Relaxed structures from a DFT study of C at the Σ11 (113)[1-10] symmetric tilt grain boundary in fcc Ir

They can include metastable forms and reference structures, such as a clean host or a free molecule. Learned potentials proposed many of the starting structures, and made any amorphous part.

A periodic cell (1 C and 154 Ir atoms), relaxed in r2SCAN with the first 21 atoms held:
155
Lattice="9.5158 -4.5086 0 0 9.0173 0 0 0 25.7641" pbc="T T T"
Ir 7.477 -2.276 0
Ir 0.68 2.233 0
Ir 3.399 2.233 0
Ir 6.117 2.233 0
Ir 8.836 2.233 0
Ir 2.039 6.741 0
Ir 4.758 6.741 0
Ir 2.039 0.203 1.291
Ir 4.758 0.203 1.291
Ir 7.477 0.203 1.291
Ir 0.68 4.712 1.291
Ir 3.399 4.712 1.291
Ir 6.117 4.712 1.291
Ir 8.836 4.712 1.291
Ir 2.039 0.203 24.473
Ir 4.758 0.203 24.473
Ir 7.477 0.203 24.473
Ir 0.68 4.712 24.473
Ir 3.399 4.712 24.473
Ir 6.117 4.712 24.473
Ir 8.836 4.712 24.473
Ir 6.118 -1.839 2.335
Ir 8.838 -1.839 2.335
Ir 2.041 2.67 2.339
Ir 4.76 2.67 2.335
Ir 7.48 2.67 2.334
Ir 0.683 7.179 2.338
Ir 3.4 7.179 2.337
Ir 0.679 0.622 3.55
Ir 3.397 0.623 3.55
Ir 6.116 0.623 3.547
Ir 8.836 0.622 3.549
Ir 4.756 5.132 3.549
Ir 7.476 5.131 3.547
Ir 2.038 5.132 3.551
Ir 4.758 -1.434 4.684
Ir 7.473 -1.435 4.679
Ir 0.677 3.074 4.684
Ir 3.399 3.074 4.684
Ir 6.119 3.074 4.678
Ir 8.834 3.075 4.684
Ir 2.038 7.584 4.686
Ir 7.479 1.029 5.848
Ir 6.117 5.538 5.849
Ir 8.836 -3.478 5.852
Ir 2.04 1.029 5.852
Ir 4.76 1.03 5.851
Ir 0.681 5.539 5.852
Ir 3.4 5.538 5.852
Ir 3.398 -1.02 7.002
Ir 6.117 -1.017 6.999
Ir 8.831 -1.02 6.996
Ir 2.038 3.488 6.997
Ir 4.761 3.488 6.996
Ir 7.474 3.492 6.998
Ir 0.678 7.998 7.001
Ir 7.472 -3.065 8.166
Ir 0.674 1.441 8.166
Ir 3.404 1.441 8.165
Ir 6.123 1.443 8.166
Ir 8.831 1.442 8.168
Ir 2.04 5.954 8.169
Ir 4.764 5.95 8.168
Ir 2.04 -0.614 9.302
Ir 4.767 -0.612 9.301
Ir 7.473 -0.619 9.312
Ir 0.66 3.884 9.282
Ir 3.42 3.884 9.281
Ir 6.123 3.89 9.312
Ir 8.829 3.897 9.301
Ir 6.119 -2.664 10.525
Ir 8.823 -2.665 10.501
Ir 2.038 1.831 10.492
Ir 4.768 1.843 10.5
Ir 7.472 1.844 10.524
Ir 0.643 6.388 10.507
Ir 3.432 6.388 10.508
Ir 2.038 4.417 11.419
Ir 0.675 -0.225 11.568
Ir 3.401 -0.224 11.568
Ir 6.12 -0.198 11.585
Ir 8.839 -0.194 11.586
Ir 4.752 4.314 11.585
Ir 7.473 4.31 11.586
Ir 4.756 -2.24 12.881
Ir 7.435 -2.217 12.88
Ir 0.528 2.051 12.88
Ir 3.556 2.051 12.881
Ir 6.164 2.293 12.88
Ir 8.843 2.269 12.88
C 2.042 3.208 12.883
Ir 2.041 6.833 12.88
Ir 0.678 -0.224 14.195
Ir 3.404 -0.225 14.195
Ir 6.123 -0.201 14.178
Ir 8.843 -0.195 14.179
Ir 4.755 4.313 14.178
Ir 7.476 4.308 14.178
Ir 2.041 4.418 14.345
Ir 6.121 -2.665 15.238
Ir 7.474 1.843 15.238
Ir 8.824 -2.666 15.261
Ir 2.039 1.83 15.271
Ir 4.77 1.841 15.262
Ir 0.645 6.388 15.254
Ir 3.434 6.388 15.256
Ir 2.04 -0.613 16.462
Ir 4.768 -0.611 16.462
Ir 7.474 -0.618 16.452
Ir 0.661 3.884 16.483
Ir 3.421 3.885 16.482
Ir 6.123 3.89 16.451
Ir 8.828 3.898 16.462
Ir 7.471 -3.065 17.597
Ir 0.674 1.441 17.598
Ir 3.403 1.442 17.598
Ir 6.123 1.443 17.598
Ir 8.831 1.442 17.595
Ir 2.039 5.954 17.594
Ir 4.765 5.951 17.595
Ir 3.4 -1.02 18.762
Ir 6.119 -1.017 18.766
Ir 8.833 -1.021 18.768
Ir 2.04 3.488 18.767
Ir 4.763 3.488 18.768
Ir 7.477 3.491 18.765
Ir 0.68 7.998 18.762
Ir 8.836 -3.48 19.911
Ir 2.041 1.029 19.911
Ir 4.761 1.03 19.912
Ir 7.48 1.029 19.915
Ir 0.681 5.538 19.911
Ir 3.4 5.538 19.91
Ir 6.118 5.537 19.914
Ir 4.761 -1.434 21.079
Ir 7.476 -1.435 21.086
Ir 0.68 3.073 21.08
Ir 3.403 3.073 21.08
Ir 6.122 3.073 21.085
Ir 8.837 3.074 21.08
Ir 2.041 7.582 21.078
Ir 0.681 0.622 22.214
Ir 3.399 0.622 22.214
Ir 6.118 0.622 22.217
Ir 8.838 0.621 22.215
Ir 2.04 5.131 22.213
Ir 4.758 5.131 22.215
Ir 7.478 5.13 22.217
Ir 6.118 -1.839 23.429
Ir 8.838 -1.838 23.428
Ir 2.041 2.671 23.426
Ir 4.76 2.671 23.428
Ir 7.48 2.67 23.429
Ir 0.682 7.18 23.427
Ir 3.4 7.18 23.426

A periodic cell (1 C and 153 Ir atoms), relaxed in r2SCAN with the first 21 atoms held:
154
Lattice="9.5158 -4.5086 0 0 9.0173 0 0 0 25.7641" pbc="T T T"
Ir 7.477 -2.276 0
Ir 0.68 2.233 0
Ir 3.399 2.233 0
Ir 6.117 2.233 0
Ir 8.836 2.233 0
Ir 2.039 6.741 0
Ir 4.758 6.741 0
Ir 2.039 0.203 1.291
Ir 4.758 0.203 1.291
Ir 7.477 0.203 1.291
Ir 0.68 4.712 1.291
Ir 3.399 4.712 1.291
Ir 6.117 4.712 1.291
Ir 8.836 4.712 1.291
Ir 2.039 0.203 24.473
Ir 4.758 0.203 24.473
Ir 7.477 0.203 24.473
Ir 0.68 4.712 24.473
Ir 3.399 4.712 24.473
Ir 6.117 4.712 24.473
Ir 8.836 4.712 24.473
Ir 6.122 -1.838 2.347
Ir 8.839 -1.839 2.345
Ir 2.043 2.669 2.343
Ir 4.763 2.67 2.343
Ir 7.478 2.67 2.349
Ir 0.682 7.177 2.343
Ir 3.403 7.178 2.345
Ir 0.681 0.618 3.556
Ir 3.4 0.619 3.556
Ir 6.118 0.62 3.559
Ir 8.836 0.621 3.56
Ir 2.041 5.127 3.56
Ir 4.759 5.128 3.558
Ir 7.479 5.128 3.558
Ir 4.762 -1.438 4.699
Ir 7.488 -1.438 4.709
Ir 0.685 3.069 4.693
Ir 3.4 3.071 4.696
Ir 6.112 3.071 4.711
Ir 8.839 3.07 4.699
Ir 2.042 7.58 4.699
Ir 8.844 -3.484 5.863
Ir 2.046 1.025 5.869
Ir 4.761 1.024 5.865
Ir 7.484 1.023 5.872
Ir 0.687 5.531 5.868
Ir 3.404 5.532 5.872
Ir 6.125 5.532 5.867
Ir 3.405 -1.026 7.019
Ir 6.121 -1.028 7.017
Ir 8.84 -1.025 7.021
Ir 2.046 3.483 7.022
Ir 4.763 3.486 7.024
Ir 7.482 3.482 7.019
Ir 0.684 7.987 7.017
Ir 7.487 -3.081 8.192
Ir 0.694 1.437 8.184
Ir 3.401 1.441 8.191
Ir 6.118 1.426 8.194
Ir 8.852 1.436 8.205
Ir 2.057 5.944 8.215
Ir 4.77 5.943 8.193
Ir 2.042 -0.629 9.34
Ir 4.764 -0.613 9.329
Ir 7.497 -0.61 9.327
Ir 0.714 3.87 9.311
Ir 6.122 3.893 9.33
Ir 8.848 3.888 9.331
Ir 3.382 3.893 9.353
Ir 6.129 -2.666 10.543
Ir 8.861 -2.662 10.521
Ir 7.46 1.846 10.521
Ir 2.05 1.873 10.546
Ir 4.739 1.866 10.544
Ir 0.731 6.317 10.52
Ir 3.434 6.341 10.519
Ir 8.885 -0.26 11.602
Ir 0.68 -0.168 11.589
Ir 3.404 -0.188 11.595
Ir 6.126 -0.192 11.59
Ir 4.739 4.308 11.579
Ir 7.491 4.307 11.592
C 0.867 5.28 12.437
Ir 4.751 -2.245 12.868
Ir 7.471 -2.233 12.879
Ir 0.673 2.22 12.868
Ir 8.839 2.23 12.9
Ir 3.395 2.303 12.85
Ir 6.127 2.271 12.876
Ir 2.091 6.837 12.867
Ir 1.966 4.347 13.931
Ir 4.721 4.306 14.143
Ir 0.668 -0.178 14.179
Ir 3.397 -0.185 14.179
Ir 6.103 -0.199 14.172
Ir 8.799 -0.226 14.216
Ir 7.473 4.314 14.172
Ir 6.103 -2.668 15.22
Ir 8.828 -2.673 15.241
Ir 7.452 1.845 15.236
Ir 2.037 1.887 15.175
Ir 4.745 1.861 15.223
Ir 3.39 6.354 15.225
Ir 0.67 6.368 15.262
Ir 2.032 -0.609 16.434
Ir 4.746 -0.616 16.434
Ir 7.458 -0.615 16.442
Ir 0.684 3.892 16.439
Ir 3.379 3.898 16.421
Ir 6.102 3.899 16.425
Ir 8.826 3.895 16.441
Ir 7.464 -3.068 17.578
Ir 0.677 1.442 17.574
Ir 3.387 1.445 17.567
Ir 6.101 1.443 17.575
Ir 8.829 1.442 17.574
Ir 2.035 5.95 17.569
Ir 4.746 5.95 17.568
Ir 3.392 -1.019 18.747
Ir 8.836 -1.019 18.731
Ir 2.034 3.491 18.738
Ir 4.749 3.49 18.738
Ir 7.469 3.489 18.744
Ir 0.674 7.997 18.746
Ir 6.109 -1.021 18.751
Ir 8.833 -3.478 19.896
Ir 2.037 1.03 19.895
Ir 4.752 1.028 19.898
Ir 7.473 1.029 19.892
Ir 0.677 5.538 19.897
Ir 3.396 5.537 19.897
Ir 6.113 5.539 19.895
Ir 4.754 -1.436 21.07
Ir 7.479 -1.434 21.06
Ir 0.679 3.073 21.067
Ir 3.396 3.073 21.068
Ir 6.109 3.076 21.057
Ir 8.832 3.073 21.066
Ir 2.037 7.582 21.069
Ir 0.678 0.621 22.205
Ir 3.397 0.622 22.208
Ir 6.115 0.621 22.204
Ir 8.834 0.621 22.204
Ir 2.037 5.13 22.205
Ir 4.757 5.13 22.207
Ir 7.477 5.131 22.203
Ir 6.118 -1.838 23.422
Ir 8.836 -1.837 23.419
Ir 2.039 2.672 23.42
Ir 4.759 2.671 23.42
Ir 7.475 2.671 23.418
Ir 0.678 7.179 23.419
Ir 3.399 7.179 23.422

A slab (1 C and 154 Ir atoms), relaxed in r2SCAN with the first 21 atoms held:
155
Lattice="9.5158 -4.5086 0 0 9.0173 0 0 0 37.1" pbc="T T F"
Ir 2.036 0.199 17.839
Ir 4.755 0.199 17.839
Ir 7.474 0.199 17.839
Ir 0.677 4.708 17.839
Ir 3.396 4.707 17.839
Ir 6.114 4.707 17.839
Ir 8.833 4.707 17.839
Ir 7.474 -2.278 19.133
Ir 0.677 2.231 19.133
Ir 3.396 2.231 19.133
Ir 6.114 2.231 19.133
Ir 8.833 2.231 19.133
Ir 2.036 6.739 19.133
Ir 4.755 6.739 19.133
Ir 2.036 0.206 20.416
Ir 4.755 0.206 20.416
Ir 7.474 0.206 20.416
Ir 0.677 4.715 20.416
Ir 3.396 4.715 20.416
Ir 6.114 4.715 20.416
Ir 8.833 4.715 20.416
Ir 4.755 -2.203 6.493
Ir 7.474 -2.203 6.493
Ir 0.677 2.305 6.492
Ir 3.396 2.305 6.492
Ir 6.114 2.305 6.493
Ir 8.833 2.305 6.492
Ir 2.036 6.814 6.492
Ir 0.674 -0.181 7.389
Ir 3.393 -0.181 7.388
Ir 6.112 -0.181 7.389
Ir 8.831 -0.181 7.389
Ir 2.034 4.327 7.389
Ir 4.753 4.327 7.389
Ir 7.471 4.327 7.389
Ir 6.114 -2.697 8.665
Ir 8.833 -2.697 8.665
Ir 2.036 1.811 8.665
Ir 4.755 1.811 8.665
Ir 7.474 1.811 8.665
Ir 0.677 6.32 8.665
Ir 3.395 6.32 8.665
Ir 2.038 -0.617 9.792
Ir 4.756 -0.617 9.792
Ir 7.475 -0.617 9.792
Ir 0.678 3.891 9.792
Ir 3.397 3.891 9.792
Ir 6.116 3.891 9.792
Ir 8.835 3.891 9.792
Ir 7.473 -3.077 10.942
Ir 0.676 1.431 10.942
Ir 3.394 1.431 10.942
Ir 6.113 1.432 10.942
Ir 8.832 1.431 10.942
Ir 2.035 5.94 10.942
Ir 4.754 5.94 10.943
Ir 3.395 -1.028 12.098
Ir 6.114 -1.028 12.098
Ir 8.833 -1.028 12.098
Ir 2.035 3.481 12.097
Ir 4.754 3.481 12.098
Ir 7.473 3.481 12.098
Ir 0.676 7.989 12.098
Ir 8.833 -3.485 13.275
Ir 2.036 1.023 13.275
Ir 4.755 1.024 13.275
Ir 7.474 1.024 13.275
Ir 0.677 5.532 13.275
Ir 3.396 5.532 13.275
Ir 6.114 5.532 13.275
Ir 4.754 -1.439 14.425
Ir 7.473 -1.439 14.424
Ir 0.676 3.07 14.425
Ir 3.395 3.07 14.425
Ir 6.114 3.07 14.424
Ir 8.833 3.07 14.425
Ir 2.036 7.579 14.425
Ir 0.676 0.617 15.578
Ir 3.395 0.617 15.578
Ir 6.114 0.617 15.577
Ir 8.832 0.617 15.578
Ir 2.035 5.126 15.578
Ir 4.754 5.125 15.578
Ir 7.473 5.126 15.578
Ir 6.116 -1.841 16.787
Ir 8.834 -1.842 16.788
Ir 2.037 2.667 16.786
Ir 4.757 2.667 16.787
Ir 7.475 2.667 16.787
Ir 0.678 7.176 16.788
Ir 3.397 7.176 16.788
Ir 6.114 -1.837 21.469
Ir 8.832 -1.835 21.473
Ir 2.036 2.671 21.469
Ir 4.756 2.674 21.473
Ir 7.474 2.672 21.469
Ir 0.676 7.181 21.471
Ir 3.396 7.181 21.471
Ir 0.676 0.622 22.69
Ir 3.396 0.622 22.69
Ir 6.113 0.621 22.688
Ir 8.834 0.623 22.688
Ir 2.036 5.131 22.688
Ir 4.755 5.132 22.688
Ir 7.474 5.13 22.688
Ir 4.75 -1.433 23.822
Ir 7.474 -1.434 23.818
Ir 0.679 3.075 23.817
Ir 3.394 3.075 23.817
Ir 6.115 3.075 23.817
Ir 8.838 3.076 23.823
Ir 2.036 7.584 23.82
Ir 8.832 -3.478 25.003
Ir 2.037 1.029 25.004
Ir 4.757 1.031 25.003
Ir 7.477 1.03 25.003
Ir 0.678 5.536 25.002
Ir 3.394 5.537 25.002
Ir 6.111 5.538 25.003
Ir 6.12 -1.024 26.142
Ir 8.836 -1.019 26.15
Ir 7.466 3.484 26.141
Ir 3.395 -1.021 26.156
Ir 2.035 3.479 26.152
Ir 4.749 3.489 26.15
Ir 0.675 7.995 26.155
Ir 7.465 -3.075 27.298
Ir 0.676 1.431 27.324
Ir 3.396 1.43 27.324
Ir 6.124 1.433 27.3
Ir 8.834 1.44 27.308
Ir 2.036 5.942 27.304
Ir 4.754 5.947 27.308
Ir 2.036 -0.647 28.428
Ir 4.738 -0.615 28.44
Ir 7.479 -0.641 28.43
Ir 0.683 3.859 28.45
Ir 3.39 3.86 28.449
Ir 6.112 3.868 28.429
Ir 8.852 3.894 28.44
Ir 6.102 -2.634 29.699
Ir 8.773 -2.629 29.657
Ir 2.037 1.912 29.711
Ir 4.814 1.88 29.657
Ir 7.484 1.875 29.698
Ir 0.669 6.373 29.673
Ir 3.401 6.372 29.675
Ir 6.144 -0.148 30.621
Ir 8.833 -0.147 30.616
Ir 2.037 4.398 30.632
Ir 4.755 4.361 30.616
Ir 7.446 4.361 30.621
Ir 0.583 -0.246 30.714
Ir 3.493 -0.25 30.714
C 2.04 0.796 31.348

A slab (1 C and 154 Ir atoms), relaxed in r2SCAN with the first 21 atoms held:
155
Lattice="9.5158 -4.5086 0 0 9.0173 0 0 0 37.1" pbc="T T F"
Ir 2.036 0.199 17.839
Ir 4.755 0.199 17.839
Ir 7.474 0.199 17.839
Ir 0.677 4.708 17.839
Ir 3.396 4.707 17.839
Ir 6.114 4.707 17.839
Ir 8.833 4.707 17.839
Ir 7.474 -2.278 19.133
Ir 0.677 2.231 19.133
Ir 3.396 2.231 19.133
Ir 6.114 2.231 19.133
Ir 8.833 2.231 19.133
Ir 2.036 6.739 19.133
Ir 4.755 6.739 19.133
Ir 2.036 0.206 20.416
Ir 4.755 0.206 20.416
Ir 7.474 0.206 20.416
Ir 0.677 4.715 20.416
Ir 3.396 4.715 20.416
Ir 6.114 4.715 20.416
Ir 8.833 4.715 20.416
C 2.036 0.838 6.265
Ir 0.643 2.307 6.436
Ir 3.429 2.305 6.436
Ir 2.035 6.706 6.444
Ir 4.792 -2.246 6.472
Ir 7.485 -2.205 6.49
Ir 6.103 2.303 6.49
Ir 8.796 2.263 6.471
Ir 0.666 -0.225 7.313
Ir 3.404 -0.227 7.316
Ir 6.108 -0.19 7.394
Ir 8.825 -0.175 7.401
Ir 2.035 4.338 7.391
Ir 4.758 4.334 7.399
Ir 7.477 4.317 7.396
Ir 6.12 -2.694 8.669
Ir 8.829 -2.698 8.667
Ir 2.035 1.832 8.712
Ir 4.758 1.811 8.667
Ir 7.469 1.816 8.669
Ir 0.676 6.341 8.651
Ir 3.397 6.342 8.651
Ir 2.037 -0.634 9.821
Ir 4.756 -0.618 9.792
Ir 7.481 -0.624 9.791
Ir 0.679 3.886 9.786
Ir 3.394 3.886 9.786
Ir 6.108 3.884 9.793
Ir 8.835 3.89 9.79
Ir 7.472 -3.085 10.942
Ir 0.674 1.425 10.94
Ir 3.397 1.425 10.94
Ir 6.114 1.424 10.942
Ir 8.833 1.428 10.936
Ir 2.035 5.933 10.937
Ir 4.754 5.937 10.936
Ir 3.399 -1.028 12.098
Ir 6.12 -1.029 12.104
Ir 8.833 -1.027 12.099
Ir 2.035 3.481 12.101
Ir 4.754 3.482 12.099
Ir 7.467 3.48 12.104
Ir 0.672 7.988 12.098
Ir 8.834 -3.486 13.274
Ir 2.035 1.021 13.278
Ir 4.753 1.023 13.274
Ir 7.474 1.023 13.272
Ir 0.676 5.532 13.272
Ir 3.395 5.532 13.273
Ir 6.115 5.531 13.273
Ir 4.753 -1.441 14.422
Ir 7.471 -1.44 14.423
Ir 0.676 3.068 14.424
Ir 3.395 3.067 14.424
Ir 6.114 3.068 14.424
Ir 8.833 3.068 14.422
Ir 2.036 7.575 14.427
Ir 0.676 0.616 15.578
Ir 3.395 0.616 15.578
Ir 6.115 0.615 15.58
Ir 8.833 0.616 15.577
Ir 2.035 5.124 15.578
Ir 4.753 5.126 15.577
Ir 7.472 5.124 15.579
Ir 6.116 -1.841 16.787
Ir 8.833 -1.841 16.784
Ir 2.037 2.666 16.789
Ir 4.757 2.667 16.785
Ir 7.474 2.667 16.786
Ir 0.677 7.175 16.786
Ir 3.398 7.175 16.786
Ir 6.114 -1.837 21.468
Ir 8.833 -1.837 21.467
Ir 2.036 2.672 21.469
Ir 4.755 2.671 21.468
Ir 7.473 2.672 21.468
Ir 0.676 7.18 21.468
Ir 3.395 7.18 21.468
Ir 0.677 0.622 22.691
Ir 3.395 0.622 22.691
Ir 6.114 0.622 22.691
Ir 8.833 0.622 22.691
Ir 2.036 5.131 22.691
Ir 4.755 5.131 22.691
Ir 7.474 5.131 22.691
Ir 4.755 -1.434 23.815
Ir 7.474 -1.434 23.816
Ir 0.677 3.075 23.815
Ir 3.395 3.074 23.815
Ir 6.114 3.075 23.816
Ir 8.833 3.075 23.815
Ir 2.036 7.583 23.815
Ir 8.833 -3.482 25.005
Ir 2.036 1.026 25.005
Ir 4.755 1.026 25.005
Ir 7.474 1.027 25.005
Ir 0.677 5.535 25.005
Ir 3.396 5.535 25.005
Ir 6.114 5.535 25.005
Ir 3.394 -1.024 26.151
Ir 6.113 -1.024 26.151
Ir 8.832 -1.024 26.151
Ir 2.035 3.484 26.151
Ir 4.754 3.484 26.151
Ir 7.473 3.484 26.151
Ir 0.676 7.993 26.151
Ir 7.474 -3.072 27.312
Ir 0.677 1.437 27.312
Ir 3.396 1.437 27.312
Ir 6.115 1.437 27.312
Ir 8.834 1.437 27.312
Ir 2.037 5.945 27.312
Ir 4.755 5.945 27.312
Ir 2.036 -0.643 28.427
Ir 4.755 -0.643 28.427
Ir 7.474 -0.643 28.427
Ir 0.677 3.865 28.427
Ir 3.396 3.865 28.427
Ir 6.115 3.865 28.427
Ir 8.834 3.865 28.427
Ir 6.112 -2.634 29.717
Ir 8.831 -2.634 29.717
Ir 2.034 1.875 29.717
Ir 4.753 1.875 29.717
Ir 7.472 1.875 29.717
Ir 0.675 6.383 29.717
Ir 3.393 6.383 29.717
Ir 0.677 -0.15 30.603
Ir 3.396 -0.15 30.603
Ir 6.115 -0.15 30.603
Ir 8.834 -0.15 30.603
Ir 2.036 4.359 30.603
Ir 4.755 4.359 30.603
Ir 7.474 4.359 30.603

A slab (1 C and 154 Ir atoms), relaxed in r2SCAN with the first 21 atoms held:
155
Lattice="9.5158 -4.5086 0 0 9.0173 0 0 0 37.1" pbc="T T F"
Ir 2.036 0.199 17.839
Ir 4.755 0.199 17.839
Ir 7.474 0.199 17.839
Ir 0.677 4.708 17.839
Ir 3.396 4.707 17.839
Ir 6.114 4.707 17.839
Ir 8.833 4.707 17.839
Ir 7.474 -2.278 19.133
Ir 0.677 2.231 19.133
Ir 3.396 2.231 19.133
Ir 6.114 2.231 19.133
Ir 8.833 2.231 19.133
Ir 2.036 6.739 19.133
Ir 4.755 6.739 19.133
Ir 2.036 0.206 20.416
Ir 4.755 0.206 20.416
Ir 7.474 0.206 20.416
Ir 0.677 4.715 20.416
Ir 3.396 4.715 20.416
Ir 6.114 4.715 20.416
Ir 8.833 4.715 20.416
C 2.037 2.277 5.239
Ir 0.576 2.263 6.351
Ir 3.497 2.265 6.351
Ir 4.753 -2.206 6.482
Ir 7.462 -2.206 6.481
Ir 6.128 2.303 6.481
Ir 8.837 2.302 6.481
Ir 2.036 6.811 6.474
Ir 0.669 -0.199 7.439
Ir 3.402 -0.199 7.439
Ir 6.108 -0.19 7.4
Ir 8.813 -0.185 7.437
Ir 4.773 4.323 7.436
Ir 7.477 4.319 7.402
Ir 2.036 4.325 7.462
Ir 2.037 1.818 8.646
Ir 6.115 -2.695 8.662
Ir 8.84 -2.683 8.65
Ir 4.75 1.824 8.651
Ir 7.474 1.814 8.661
Ir 0.683 6.318 8.653
Ir 3.391 6.32 8.652
Ir 2.037 -0.614 9.792
Ir 4.762 -0.612 9.796
Ir 7.473 -0.624 9.797
Ir 0.676 3.887 9.786
Ir 3.398 3.886 9.786
Ir 6.118 3.884 9.797
Ir 8.829 3.897 9.795
Ir 0.674 1.433 10.934
Ir 3.397 1.433 10.934
Ir 8.837 1.43 10.946
Ir 2.036 5.936 10.943
Ir 4.749 5.939 10.947
Ir 7.458 -3.081 10.966
Ir 6.128 1.429 10.966
Ir 3.392 -1.026 12.095
Ir 6.109 -1.028 12.099
Ir 8.831 -1.027 12.098
Ir 2.035 3.481 12.097
Ir 4.755 3.482 12.098
Ir 7.478 3.48 12.099
Ir 0.678 7.991 12.095
Ir 8.841 -3.482 13.268
Ir 2.036 1.025 13.274
Ir 4.748 1.026 13.268
Ir 7.473 1.022 13.273
Ir 0.679 5.533 13.276
Ir 3.395 5.533 13.276
Ir 6.116 5.531 13.273
Ir 4.754 -1.439 14.428
Ir 7.473 -1.441 14.43
Ir 0.676 3.07 14.427
Ir 3.395 3.07 14.427
Ir 6.114 3.068 14.43
Ir 8.833 3.07 14.428
Ir 2.036 7.579 14.427
Ir 0.676 0.616 15.576
Ir 3.394 0.617 15.577
Ir 6.113 0.616 15.577
Ir 8.829 0.617 15.574
Ir 2.035 5.126 15.576
Ir 4.758 5.126 15.575
Ir 7.473 5.125 15.577
Ir 6.116 -1.842 16.787
Ir 8.835 -1.841 16.788
Ir 2.038 2.668 16.788
Ir 4.756 2.667 16.787
Ir 7.475 2.667 16.787
Ir 0.678 7.175 16.788
Ir 3.397 7.175 16.788
Ir 6.114 -1.836 21.468
Ir 8.833 -1.836 21.468
Ir 2.036 2.672 21.468
Ir 4.755 2.672 21.469
Ir 7.473 2.672 21.468
Ir 0.677 7.181 21.468
Ir 3.395 7.181 21.468
Ir 0.677 0.623 22.691
Ir 3.395 0.623 22.691
Ir 6.114 0.623 22.69
Ir 8.833 0.623 22.69
Ir 2.036 5.132 22.691
Ir 4.755 5.131 22.69
Ir 7.473 5.132 22.69
Ir 4.755 -1.432 23.815
Ir 7.474 -1.432 23.815
Ir 0.677 3.076 23.815
Ir 3.396 3.076 23.816
Ir 6.115 3.076 23.815
Ir 8.833 3.076 23.815
Ir 2.036 7.585 23.815
Ir 8.833 -3.48 25.004
Ir 2.036 1.029 25.004
Ir 4.755 1.029 25.005
Ir 7.474 1.029 25.004
Ir 0.677 5.538 25.004
Ir 3.396 5.538 25.004
Ir 6.114 5.537 25.004
Ir 3.394 -1.022 26.151
Ir 6.113 -1.022 26.151
Ir 8.832 -1.022 26.151
Ir 2.035 3.487 26.151
Ir 4.754 3.487 26.151
Ir 7.472 3.487 26.151
Ir 0.676 7.996 26.151
Ir 7.474 -3.069 27.312
Ir 0.677 1.44 27.312
Ir 3.396 1.44 27.312
Ir 6.115 1.44 27.312
Ir 8.833 1.44 27.312
Ir 2.036 5.949 27.312
Ir 4.755 5.949 27.312
Ir 2.036 -0.64 28.427
Ir 4.755 -0.64 28.427
Ir 7.474 -0.64 28.427
Ir 0.677 3.869 28.427
Ir 3.396 3.869 28.427
Ir 6.115 3.869 28.427
Ir 8.834 3.869 28.427
Ir 6.112 -2.63 29.716
Ir 8.831 -2.63 29.716
Ir 2.034 1.878 29.716
Ir 4.753 1.878 29.716
Ir 7.472 1.878 29.716
Ir 0.675 6.387 29.716
Ir 3.393 6.387 29.716
Ir 0.677 -0.146 30.603
Ir 3.396 -0.146 30.603
Ir 6.115 -0.146 30.603
Ir 8.833 -0.146 30.603
Ir 2.036 4.363 30.603
Ir 4.755 4.363 30.603
Ir 7.474 4.363 30.603
